Relaxed structures: amorphous SiO2/HfO2 with an oxide layer of 75% Eu and 25% P

Each slab has the added oxide between SiO2 below and HfO2 above. Learned potentials melted, quenched and relaxed it. DFT then relaxed only its middle, for up to 12 steps.

A slab (Eu6Hf24O110P2Si24), relaxed in r2SCAN:
166
Lattice="10.5 0 0 0 10.5 0 0 0 30" pbc="T T F"
O 1.109 0.936 5.438
O 3.78 10.468 5.359
O 9.047 0.356 5.649
O 6.567 9.819 5.618
O 8.426 7.992 5.777
Si 2.573 0.771 6.119
Si 8.095 9.594 6.15
Si 10.237 1.318 6.273
O 10.096 2.97 6.283
O 6.473 6.124 6.275
Si 5.128 10.182 6.284
O 3.135 2.263 6.457
O 8.878 5.301 6.522
Si 7.968 6.648 6.632
O 5.051 3.951 6.803
O 5.435 1.147 6.965
Si 9.962 4.317 7.246
O 4.681 8.892 7.169
Si 4.541 2.48 7.254
Si 5.628 5.337 7.426
O 0.673 5.413 7.525
O 2.347 10.496 7.555
O 10.433 0.871 7.828
O 8.275 9.634 7.763
O 2.32 7.533 7.944
O 4.578 6.407 8.034
O 7.896 7.128 8.201
Si 3.906 7.888 8.182
Si 0.96 6.769 8.419
O 10.276 7.886 8.407
O 6.603 4.826 8.624
Si 1.273 0.52 8.659
O 9.624 3.639 8.692
Si 8.754 8.41 8.715
O 4.354 2.448 8.86
O 1.931 1.814 9.413
O 3.843 8.605 9.647
O 1.008 5.903 9.837
O 0.724 10.25 9.941
Si 3.25 2.523 10.059
Si 9.245 3.347 10.219
Si 6.687 4.954 10.199
O 9.079 8.741 10.299
O 8.985 1.844 10.605
O 2.66 3.966 10.588
O 8.093 4.406 10.698
O 5.276 4.299 10.794
O 6.245 6.441 10.78
O 1.376 8.055 10.805
Si 0.11 9.081 10.906
Si 1.315 4.82 10.971
Si 3.001 8.214 11.011
O 0.105 3.714 11.105
O 3.537 6.653 11.192
O 3.798 1.714 11.376
Si 4.864 5.794 11.406
Eu 10.415 1.415 12.217
O 3.235 9.156 12.26
O 0.037 9.692 12.392
O 1.375 5.406 12.487
Si 3.56 1.685 12.988
O 4.796 5.427 12.98
O 2.023 1.324 13.304
O 6.637 7.298 13.3
O 6.942 3.779 13.381
O 4.213 3.064 13.554
O 9.074 2.087 13.713
Si 5.398 4.106 13.786
Si 0.788 5.974 13.927
O 6.484 9.73 13.883
O 4.346 0.605 13.975
O 9.723 5.848 14.243
O 1.59 7.386 14.172
Eu 2.24 9.533 14.188
P 6.069 8.285 14.254
Si 7.843 2.768 14.406
O 4.511 8.249 14.526
Si 5.759 0.425 14.807
O 6.66 1.731 14.832
Eu 3.487 6.036 14.873
Eu 7.62 5.879 14.963
O 1.497 5.046 15.121
O 5.431 4.777 15.239
O 8.223 3.719 15.652
O 6.552 7.903 15.68
O 5.606 10.337 16.274
O 0.077 10.339 16.4
O 0.101 2.392 16.505
Eu 10.204 4.579 16.523
O 3.026 9.58 16.666
O 3.919 6.759 16.799
Hf 4.773 8.555 16.834
O 8.549 6.209 16.924
P 0.048 1.079 17.211
O 1.261 1.149 18.284
O 9.352 1.097 18.334
O 1.334 4.469 18.381
O 6.551 8.245 18.416
O 9.227 4.386 18.649
O 1.375 8.237 18.572
O 3.78 1.214 18.704
O 6.781 1.162 18.713
O 3.956 4.401 18.686
O 6.72 4.645 18.66
Eu 2.675 6.364 18.659
O 4.024 8.421 18.716
Hf 2.565 9.87 18.735
Hf 7.914 6.431 18.783
O 9.05 8.247 18.839
Hf 2.66 2.918 19.009
Hf 7.73 2.958 19.041
Hf 7.755 9.864 19.007
Hf 0.04 4.635 20.149
Hf 0.078 8.106 20.118
Hf 5.184 1.133 20.18
Hf 10.47 1.129 20.236
Hf 5.275 4.713 20.165
Hf 5.266 8.122 20.244
O 1.063 6.338 20.319
O 6.403 6.474 20.289
O 1.087 9.984 20.296
O 1.122 2.826 20.36
O 6.353 9.863 20.425
O 6.302 2.917 20.452
O 9.081 6.285 20.517
O 9.027 2.768 20.606
O 3.91 6.419 20.597
O 3.797 9.963 20.62
O 8.998 10.118 20.594
O 3.799 2.861 20.674
O 4.964 1.149 22.272
O 10.211 1.149 22.266
O 10.214 4.645 22.264
O 4.963 4.65 22.272
O 4.966 8.146 22.27
O 10.213 8.146 22.266
O 7.684 1.15 22.459
O 2.438 1.151 22.468
O 2.436 4.652 22.466
O 7.686 4.652 22.459
O 7.688 8.15 22.46
O 2.436 8.153 22.468
Hf 8.8 2.901 22.746
Hf 8.802 6.401 22.747
Hf 8.801 9.901 22.748
Hf 3.552 2.903 22.757
Hf 3.55 6.403 22.758
Hf 3.552 9.901 22.759
Hf 6.218 1.148 23.854
Hf 0.965 1.15 23.852
Hf 0.964 4.648 23.852
Hf 6.219 4.651 23.853
Hf 0.963 8.149 23.854
Hf 6.22 8.147 23.854
O 4.924 2.903 24.229
O 10.171 2.901 24.22
O 4.924 6.405 24.228
O 10.17 6.4 24.221
O 4.926 9.899 24.229
O 10.172 9.9 24.221
O 2.112 2.901 24.28
O 7.365 2.901 24.272
O 2.11 6.401 24.281
O 7.367 6.399 24.277
O 2.111 9.901 24.283
O 7.367 9.899 24.275

A slab (Eu6Hf24O110P2Si24), relaxed in r2SCAN:
166
Lattice="10.5 0 0 0 10.5 0 0 0 30" pbc="T T F"
O 0.8 4.905 5.422
O 2.121 7.28 5.406
O 3.674 9.359 5.711
O 4.831 1.484 5.816
O 0.813 2.128 5.767
O 10.127 7.461 5.777
O 3.021 3.514 5.883
Si 0.868 6.426 5.99
O 6.137 9.443 6.046
Si 1.425 3.586 6.17
O 0.05 10.174 6.18
Si 4.831 10.38 6.29
Si 3.241 7.932 6.378
Si 4.372 2.923 6.571
O 5.405 4.219 6.556
O 4.287 6.705 6.562
Si 9.913 8.779 6.731
O 6.742 6.724 6.799
Si 0.687 0.964 6.917
Si 6.857 8.357 7.042
O 8.355 8.876 6.96
Si 5.452 5.758 7.169
O 1.055 6.288 7.608
O 2.126 0.716 7.66
O 1.073 3.748 7.746
O 2.691 8.242 7.895
O 4.603 10.493 7.882
O 10.264 1.556 8.141
O 4.023 2.496 8.114
O 0.096 8.623 8.193
Si 3.498 0.993 8.512
Si 1.317 7.613 8.498
O 6.269 8.581 8.528
O 5.309 5.519 8.776
Si 0.381 2.865 8.9
O 9.636 3.704 9.483
O 7.125 2.59 9.64
Si 5.686 8.5 10.009
O 3.579 0.991 10.12
O 1.637 7.358 10.062
O 4.068 8.49 10.124
O 1.316 2.517 10.152
Si 6.057 5.609 10.246
Si 8.241 3.552 10.266
O 7.55 5.032 10.268
O 6.15 7.135 10.725
O 6.274 9.802 10.762
Si 2.715 8.169 10.96
Eu 5.623 2.212 11.105
O 5.138 4.742 11.308
O 2.05 9.627 11.274
Si 3.005 0.374 11.562
Si 1.596 2.913 11.71
O 2.703 4.077 11.671
O 8.467 2.97 11.791
O 4.392 0.068 12.29
O 2.232 1.543 12.33
O 3.104 7.492 12.347
Si 6.038 10.199 12.329
Si 4.052 4.37 12.533
O 6.7 1.102 12.596
O 0.355 3.332 12.602
O 9.253 5.82 12.818
Si 9.398 2.808 13.114
O 4.669 3.007 13.08
O 6.36 8.992 13.283
O 3.705 5.411 13.698
O 9.687 1.359 13.818
Si 3.358 7.014 13.873
P 8.782 5.456 14.151
O 8.743 3.766 14.29
O 7.355 5.896 14.529
O 4.776 7.466 14.539
Si 5.551 8.904 14.705
O 2.211 7.227 14.94
O 4.573 10.107 14.955
Eu 4.513 1.823 15.161
Si 10.238 0.838 15.295
O 9.727 5.639 15.365
O 1.343 0.572 15.657
O 2.814 3.31 15.676
O 6.662 8.494 15.79
O 9.533 10.019 15.873
O 10.195 2.209 16.211
O 5.928 3.16 16.292
Hf 6.488 6.501 16.319
O 6.713 0.855 16.382
Eu 2.571 5.491 16.388
Hf 9.404 4.044 16.702
Hf 1.724 2.291 16.964
Eu 1.014 9.02 17.011
O 7.737 5.141 17.062
O 3.526 1.344 17.221
P 6.68 2.171 17.174
O 0.869 4.242 17.174
O 4.702 6.108 17.2
Eu 7.784 9.57 17.444
O 8.089 2.588 17.585
O 1.198 6.892 17.585
O 7.345 7.384 17.898
O 5.914 1.851 18.486
O 9.849 9.293 18.492
O 2.591 9.707 18.628
O 9.519 4.448 18.737
O 5.747 9.671 18.687
Hf 4.249 0.505 18.866
O 2.719 4.926 18.919
O 1.507 2.306 19.049
O 6.065 4.399 18.959
Hf 7.773 5.646 19.094
Hf 0.65 5.746 19.143
Hf 4.599 5.766 19.264
O 9.358 6.724 19.727
O 4.009 7.514 19.988
O 6.32 6.683 20.11
O 4.162 2.035 20.227
Eu 9.481 2.783 20.318
Hf 2.613 3.392 20.34
O 1.122 7.342 20.302
Hf 6.13 2.984 20.403
Hf 5.92 8.591 20.378
Hf 9.743 8.584 20.353
Hf 2.489 8.764 20.412
O 7.62 1.765 20.514
O 7.833 9.262 20.7
O 0.859 4.423 20.823
O 7.803 4.401 20.843
O 4.312 4.536 20.904
O 0.772 9.851 20.93
O 4.276 9.889 20.865
O 2.55 3.309 22.504
O 6.047 3.311 22.506
O 9.549 3.306 22.508
O 2.549 8.558 22.52
O 6.048 8.559 22.52
O 9.548 8.555 22.519
O 2.55 0.584 22.708
O 6.052 0.584 22.71
O 9.55 0.578 22.713
O 2.549 5.836 22.705
O 6.054 5.836 22.71
O 9.552 5.834 22.706
Hf 0.8 4.721 22.99
Hf 4.3 4.724 22.99
Hf 7.802 4.721 22.994
Hf 0.801 9.969 23.004
Hf 4.3 9.971 23.004
Hf 7.799 9.969 23.006
Hf 2.551 2.06 24.09
Hf 6.051 2.059 24.091
Hf 9.551 2.055 24.092
Hf 2.55 7.303 24.099
Hf 6.052 7.305 24.101
Hf 9.552 7.302 24.099
O 0.801 0.911 24.522
O 4.301 0.913 24.52
O 7.801 0.91 24.526
O 7.796 3.348 24.463
O 0.803 3.35 24.461
O 4.297 3.352 24.461
O 0.8 6.156 24.521
O 4.3 6.157 24.52
O 7.806 6.155 24.524
O 0.8 8.597 24.476
O 4.299 8.597 24.476
O 7.796 8.596 24.477

A slab (Eu6Hf24O110P2Si24), relaxed in r2SCAN:
166
Lattice="10.5 0 0 0 10.5 0 0 0 30" pbc="T T F"
O 8.537 1.519 5.486
O 7.627 9.33 5.522
O 7.318 6.586 5.588
O 9.685 7.836 5.718
O 0.241 3.421 5.829
O 8.149 4.062 5.761
O 1.026 5.926 5.992
Si 9.214 2.897 6.145
O 5.529 4.662 6.133
Si 7.677 0.293 6.217
Si 8.112 7.9 6.152
Si 7.079 5.138 6.322
O 2.837 4.144 6.38
Si 1.261 4.443 6.63
Si 0.442 7.311 6.571
O 6.146 0.677 6.65
O 1.574 8.473 6.837
Si 4.309 4.074 7.059
O 4.557 2.524 7.371
O 8.451 0.153 7.634
O 9.367 2.627 7.743
O 7.882 7.853 7.773
O 7.405 5.312 7.914
Si 5.653 1.527 7.969
O 10.353 6.924 8.021
O 3.285 7.091 8.134
O 0.984 4.418 8.249
Si 2.449 8.462 8.22
Si 8.473 1.536 8.503
O 4.376 4.827 8.493
O 7.002 2.208 8.573
O 3.362 9.729 8.568
Si 7.291 6.694 8.762
O 5.745 7.101 8.911
Si 4.351 6.326 9.069
O 5.245 0.672 9.287
Si 10.476 7.854 9.432
O 1.5 8.362 9.506
O 9.609 9.205 9.606
Si 0.739 4.236 9.829
Si 3.966 10.412 9.864
O 8.972 1.228 9.979
O 1.009 2.708 10.246
O 9.697 4.55 10.219
O 7.847 6.473 10.233
O 2.883 0.946 10.392
O 1.702 5.193 10.716
O 4.057 6.155 10.666
Si 9.493 10.386 10.724
O 10.249 7.005 10.771
Si 9.133 5.853 11.008
O 4.346 9.303 11.007
Si 1.554 1.498 11.119
O 0.448 0.34 11.308
Si 2.768 5.961 11.671
O 8.445 9.998 11.861
O 2.493 7.556 12.038
Si 3.487 8.768 12.312
O 8.86 5.614 12.545
O 2.175 1.984 12.564
O 4.868 1.057 12.765
O 2.666 10.008 12.919
Eu 6.676 10.284 12.962
Si 3.324 0.975 13.141
O 2.83 5.281 13.127
O 4.661 8.507 13.43
Eu 9.55 5.568 14.56
O 8.646 3.358 14.703
O 6.766 8.84 14.695
O 7.807 0.914 14.776
O 3.254 1.185 14.792
O 4.581 3.394 14.813
O 0.806 7.071 14.939
Si 5.328 8.066 14.873
O 5.134 6.499 15.054
Eu 2.638 5.59 15.287
O 1.006 9.807 15.454
P 8.27 2.18 15.571
P 3.682 2.468 15.567
O 2.336 3.098 15.893
Si 1.012 8.293 15.995
Eu 6.017 4.598 16.125
O 7.938 5.925 16.071
O 0.177 4.773 16.299
O 4.862 8.901 16.26
O 7.055 2.483 16.471
Eu 1.13 1.092 16.551
O 9.4 1.732 16.575
Eu 6.719 10.248 16.572
O 2.482 7.934 16.691
O 4.352 1.846 16.801
O 4.06 5.094 16.971
O 10.438 8.256 17.211
O 7.701 8.346 17.301
Si 7.796 6.748 17.444
Hf 3.69 8.782 17.99
Hf 10.266 4.924 18.14
O 2.698 0.149 18.183
O 6.528 6.098 18.227
O 1.447 5.931 18.415
O 8.079 0.063 18.497
O 0.446 3.003 18.519
O 9.03 6.566 18.51
O 5.325 10.352 18.515
O 0.094 0.111 18.558
O 5.519 3.377 18.617
Hf 9.327 8.839 18.697
O 3.007 3.328 18.772
Hf 4.094 1.638 18.867
Hf 4.18 4.982 18.876
Hf 9.291 1.772 18.968
O 8.448 3.689 18.981
O 4.366 7.095 18.976
O 2.435 8.605 19.727
O 7.653 8.503 19.984
Hf 1.45 10.349 20.042
Hf 6.799 3.336 20.111
Hf 6.155 7.132 20.071
Hf 6.658 10.353 20.091
Hf 1.579 3.337 20.195
Hf 1.647 6.72 20.181
O 2.631 1.491 20.36
O 7.83 1.603 20.378
O 10.494 8.658 20.449
O 5.354 1.639 20.517
O 0.215 5.088 20.528
O 5.649 5.15 20.542
O 2.857 5.161 20.515
O 0.059 1.67 20.613
O 5.264 8.813 20.655
O 1.248 3.395 22.224
O 6.496 3.4 22.203
O 1.247 6.899 22.227
O 6.494 6.904 22.206
O 1.248 10.402 22.225
O 6.493 10.41 22.201
O 3.966 3.402 22.407
O 9.221 3.397 22.411
O 3.964 6.903 22.403
O 9.221 6.9 22.414
O 3.964 10.403 22.405
O 9.22 10.399 22.409
Hf 10.338 1.648 22.706
Hf 5.083 1.653 22.686
Hf 10.336 5.148 22.708
Hf 5.082 5.153 22.687
Hf 5.081 8.655 22.684
Hf 10.337 8.651 22.708
Hf 2.503 3.399 23.806
Hf 7.744 3.398 23.792
Hf 2.503 6.901 23.806
Hf 7.744 6.901 23.793
Hf 2.503 10.401 23.806
Hf 7.744 10.402 23.79
O 3.652 1.65 24.223
O 8.893 1.647 24.225
O 1.208 1.652 24.183
O 6.451 1.657 24.162
O 8.89 5.148 24.224
O 1.206 5.15 24.183
O 3.65 5.152 24.221
O 6.45 5.155 24.16
O 1.207 8.652 24.183
O 3.651 8.651 24.222
O 6.451 8.66 24.155
O 8.891 8.651 24.226

A slab (Eu6Hf24O110P2Si24), relaxed in r2SCAN:
166
Lattice="10.5 0 0 0 10.5 0 0 0 29" pbc="T T F"
O 0.289 7.352 5.066
O 8.168 8.371 5.064
O 7.539 0.433 5.224
O 5.524 9.154 5.196
O 8.546 5.795 5.274
O 2.95 8.216 5.271
O 7.878 3.098 5.6
Si 9.219 7.242 5.599
Si 7.068 9.426 5.666
O 3.415 0.221 5.926
Si 4.06 9.236 5.925
O 9.895 1.526 5.993
O 10.325 4.081 5.971
Si 1.636 7.568 5.992
Si 8.265 1.59 6.101
O 1.94 2.366 6.119
Si 8.732 4.411 6.092
Si 0.412 2.685 6.536
O 2.099 6.208 6.765
Si 2.875 1.327 6.97
O 9.375 7.399 7.216
O 1.203 8.597 7.182
O 7.112 9.356 7.298
O 4.313 8.902 7.476
O 4.19 2.051 7.616
O 8.316 4.594 7.636
O 7.849 1.303 7.68
O 9.588 9.929 7.93
Si 10.303 8.498 7.98
O 1.874 0.763 8.16
O 0.317 2.795 8.165
O 5.764 4.244 8.165
O 3.12 4.274 8.19
Si 2.657 5.803 8.24
Si 8.041 10.284 8.265
Si 4.426 3.384 8.519
O 3.954 6.67 8.695
Si 7.221 4.676 8.791
Si 3.948 8.276 8.94
Si 0.997 1.692 9.191
O 1.55 5.984 9.385
O 6.989 6.135 9.502
O 10.495 8.047 9.482
O 2.521 8.445 9.762
O 7.637 10.45 9.824
O 7.978 3.791 9.962
O 4.956 8.958 10.006
O 2.041 2.499 10.073
O 4.519 3.069 10.108
Si 1.324 7.397 10.129
O 0.129 0.811 10.288
O 3.832 0.684 10.933
Si 3.372 2.27 10.957
Si 7.262 6.436 11.078
Si 7.339 0.652 11.274
O 8.856 6.694 11.259
Si 4.727 9.894 11.306
O 6.803 2.18 11.46
Si 7.595 3.579 11.515
O 0.977 7.099 11.67
Si 10.213 0.193 11.764
O 9.939 9.111 11.75
O 6.848 4.979 11.902
O 6.155 10.296 11.938
O 6.383 7.402 11.965
O 8.702 0.712 12.125
Si 9.954 7.537 12.13
O 2.973 2.743 12.404
O 3.936 9.178 12.56
O 8.767 3.51 12.71
O 0.58 0.565 13.079
O 9.692 7.279 13.666
Eu 6.264 6.319 13.913
Eu 2.405 1.527 14.05
P 4.136 9.23 14.113
O 4.969 2.811 14.153
P 8.614 3.566 14.291
O 5.378 8.431 14.488
O 4.305 0.187 14.594
O 7.512 4.534 14.681
O 2.825 8.698 14.67
O 8.258 2.139 14.755
O 4.318 5.464 14.824
O 9.901 4.058 14.949
Si 4.157 3.849 15.051
Eu 9.64 0.217 15.198
O 2.563 3.497 15.227
O 7.451 7.169 15.629
O 7.499 10.178 15.648
Eu 6.143 1.546 15.664
O 0.743 1.708 15.699
Eu 9.662 6.61 15.698
Eu 2.826 6.842 15.964
O 0.128 8.774 16.196
O 1.053 5.524 16.284
O 4.759 3.385 16.517
Hf 6.587 8.645 16.526
Hf 0.916 3.492 16.583
O 4.669 8.096 16.91
O 6.922 2.397 17.649
O 5.633 0.058 17.69
O 9.71 0.394 17.676
O 3.198 5.678 17.825
O 9.124 5.682 17.775
O 2.55 0.186 17.926
Hf 0.678 9.564 17.913
O 9.835 3.092 18.063
O 2.29 3.072 18.186
O 6.132 5.095 18.166
O 2.271 8.144 18.168
Hf 4.315 4.116 18.267
Hf 7.952 4.053 18.34
Hf 4.071 9.369 18.317
O 7.064 7.973 18.401
O 10.198 8.381 19.111
Hf 6.245 1.345 19.306
Hf 9.45 1.462 19.347
Hf 2.705 1.528 19.421
O 4.547 2.573 19.478
Hf 9.659 6.593 19.452
Hf 2.724 6.673 19.468
Hf 6.082 6.677 19.453
O 4.409 7.905 19.662
O 4.318 0.179 19.943
O 7.859 0.264 19.899
O 0.832 0.625 19.853
O 7.882 2.817 19.869
O 0.908 5.738 19.89
O 4.324 5.398 20.006
O 7.87 5.612 19.979
O 2.617 1.469 21.584
O 6.114 1.466 21.582
O 9.617 1.464 21.582
O 2.61 6.717 21.578
O 6.116 6.714 21.58
O 9.619 6.714 21.58
O 2.615 4.191 21.773
O 6.117 4.189 21.774
O 9.616 4.186 21.769
O 2.617 9.443 21.775
O 6.116 9.439 21.772
O 9.616 9.438 21.771
Hf 0.867 0.059 22.065
Hf 4.367 0.059 22.066
Hf 7.867 0.056 22.064
Hf 0.865 5.308 22.062
Hf 4.366 5.306 22.061
Hf 7.868 5.306 22.062
Hf 2.615 2.723 23.166
Hf 6.116 2.721 23.165
Hf 9.616 2.722 23.164
Hf 2.614 7.971 23.163
Hf 6.115 7.971 23.162
Hf 9.616 7.971 23.163
O 0.866 1.431 23.538
O 4.367 1.432 23.539
O 7.865 1.43 23.534
O 0.865 6.68 23.536
O 4.362 6.681 23.529
O 7.868 6.68 23.532
O 0.864 3.873 23.591
O 4.365 3.873 23.591
O 7.867 3.872 23.592
O 0.865 9.122 23.592
O 4.366 9.121 23.592
O 7.865 9.121 23.591

A slab (Eu6Hf24O110P2Si24), relaxed in r2SCAN:
166
Lattice="10.5 0 0 0 10.5 0 0 0 30" pbc="T T F"
O 8.62 4.161 5.408
O 5.714 4.137 5.6
O 0.747 5.16 5.566
O 2.702 7.331 5.693
O 5.277 7.773 5.88
O 3.892 2.138 6.028
O 7.341 6.293 6.017
Si 7.195 4.681 6.078
Si 10.064 4.243 6.228
O 3.81 9.864 6.205
O 3.202 4.806 6.316
Si 2.022 5.938 6.283
Si 3.845 8.242 6.448
Si 4.367 3.67 6.451
O 0.061 2.708 6.577
Si 6.628 7.547 6.734
O 7.486 8.92 6.666
O 9.301 0.423 6.846
Si 3.911 0.792 6.986
Si 8.727 9.537 7.497
O 7.202 4.192 7.616
O 9.757 8.275 7.579
Si 9.943 1.676 7.701
O 9.688 4.899 7.679
O 1.394 6.51 7.665
O 2.667 0.768 7.997
O 5.21 1.019 7.982
O 4.679 3.568 8.04
O 3.847 7.892 8.052
O 6.277 7.185 8.3
Si 0.535 7.675 8.386
Si 8.517 4.153 8.536
O 1.433 8.998 8.63
O 8.979 2.593 8.652
O 0.371 0.977 8.832
O 8.257 10.079 8.948
Si 1.675 0.043 9.034
Si 5.148 2.332 8.969
Si 4.896 7.31 9.158
O 0.063 7.023 9.817
O 6.451 2.666 9.937
O 4.283 6.04 9.851
O 8.089 4.707 9.966
O 4.017 1.979 10.095
O 5.116 8.346 10.413
O 2.127 0.191 10.597
Si 8.289 9.934 10.566
Si 7.067 3.849 10.935
O 8.648 8.381 10.968
O 9.357 0.42 11.181
Si 3.429 1.019 11.21
Si 9.816 7.309 11.227
O 6.811 10.15 11.208
O 5.909 4.674 11.604
Si 5.535 9.297 11.676
O 4.349 10.404 11.884
O 9.141 6.081 12.04
Eu 4.585 6.288 11.973
O 0.502 2.81 12.187
O 0.48 7.974 12.232
O 8.102 3.637 12.271
O 2.825 1.844 12.444
O 2.697 4.641 12.423
Eu 0.373 0.627 12.579
Si 1.945 3.213 12.693
Si 8.469 5.014 13.048
O 5.472 8.378 12.984
O 2.849 7.096 13.407
Si 1.48 7.953 13.532
O 7.182 5.554 13.911
O 9.266 0.012 14.016
O 1.819 9.471 14.03
O 1.986 3.313 14.346
O 9.634 5.001 14.299
O 5.267 1.291 14.355
O 4.626 5.354 14.389
Hf 2.686 5.257 14.459
O 0.874 6.737 14.683
O 8.99 7.433 14.844
Si 6.101 5.06 15.02
Eu 4.104 10.157 14.957
P 9.913 6.298 15.145
P 9.072 0.72 15.319
O 10.098 1.865 15.345
O 6.312 3.512 15.35
O 7.687 1.361 15.402
Si 6.16 1.935 15.505
O 2.277 4.831 16.304
Eu 7.37 7.976 16.325
Eu 1.364 2.597 16.375
O 6.257 5.929 16.377
O 5.747 9.399 16.398
O 2.683 0.68 16.536
O 9.238 10.291 16.523
O 9.953 5.918 16.614
O 5.537 1.537 16.943
Hf 6.049 0.058 18.2
O 0.578 1.367 18.233
O 0.553 4.033 18.257
O 4.431 4.099 18.32
O 7.733 6.641 18.295
O 4.415 6.804 18.258
O 7.709 9.199 18.272
O 0.719 9.289 18.303
Hf 2.315 0.078 18.402
O 7.783 1.231 18.376
O 7.696 4.07 18.365
Eu 2.617 5.375 18.402
Hf 9.333 5.234 18.54
O 4.152 9.698 18.516
Hf 9.443 0.138 18.605
Hf 5.976 5.479 18.563
O 2.647 1.741 19.498
O 9.797 6.828 19.667
O 5.767 1.598 19.752
Hf 7.641 2.656 19.826
Hf 0.685 2.769 19.848
O 2.391 7.061 19.822
Hf 4.266 8.107 19.815
Hf 4.274 2.891 19.899
Hf 7.689 7.998 19.893
Hf 0.765 8.163 19.959
O 9.48 1.633 20.11
O 6.002 6.85 20.125
O 2.435 4.105 20.331
O 6.011 4.15 20.332
O 9.476 4.155 20.299
O 6.058 9.357 20.251
O 9.422 9.38 20.305
O 2.388 9.53 20.359
O 0.717 3.001 21.968
O 4.216 3.007 21.965
O 7.724 3.001 21.968
O 7.729 8.25 21.976
O 0.721 8.25 21.976
O 4.22 8.255 21.973
O 0.716 0.278 22.171
O 4.218 0.28 22.165
O 7.721 0.277 22.17
O 0.719 5.529 22.169
O 4.22 5.533 22.161
O 7.721 5.53 22.165
Hf 2.47 4.418 22.449
Hf 5.969 4.42 22.448
Hf 9.47 4.416 22.453
Hf 2.467 9.667 22.458
Hf 5.968 9.668 22.457
Hf 9.47 9.665 22.462
Hf 4.217 1.756 23.55
Hf 0.717 1.756 23.556
Hf 7.718 1.754 23.554
Hf 0.72 7.002 23.56
Hf 4.221 7.003 23.555
Hf 7.723 7 23.559
O 5.966 3.05 23.92
O 9.468 3.05 23.929
O 2.467 3.051 23.924
O 2.469 8.299 23.932
O 5.971 8.299 23.929
O 9.473 8.297 23.938
O 2.468 0.61 23.98
O 5.966 0.61 23.978
O 9.466 0.608 23.984
O 2.473 5.856 23.977
O 5.97 5.857 23.976
O 9.469 5.855 23.981
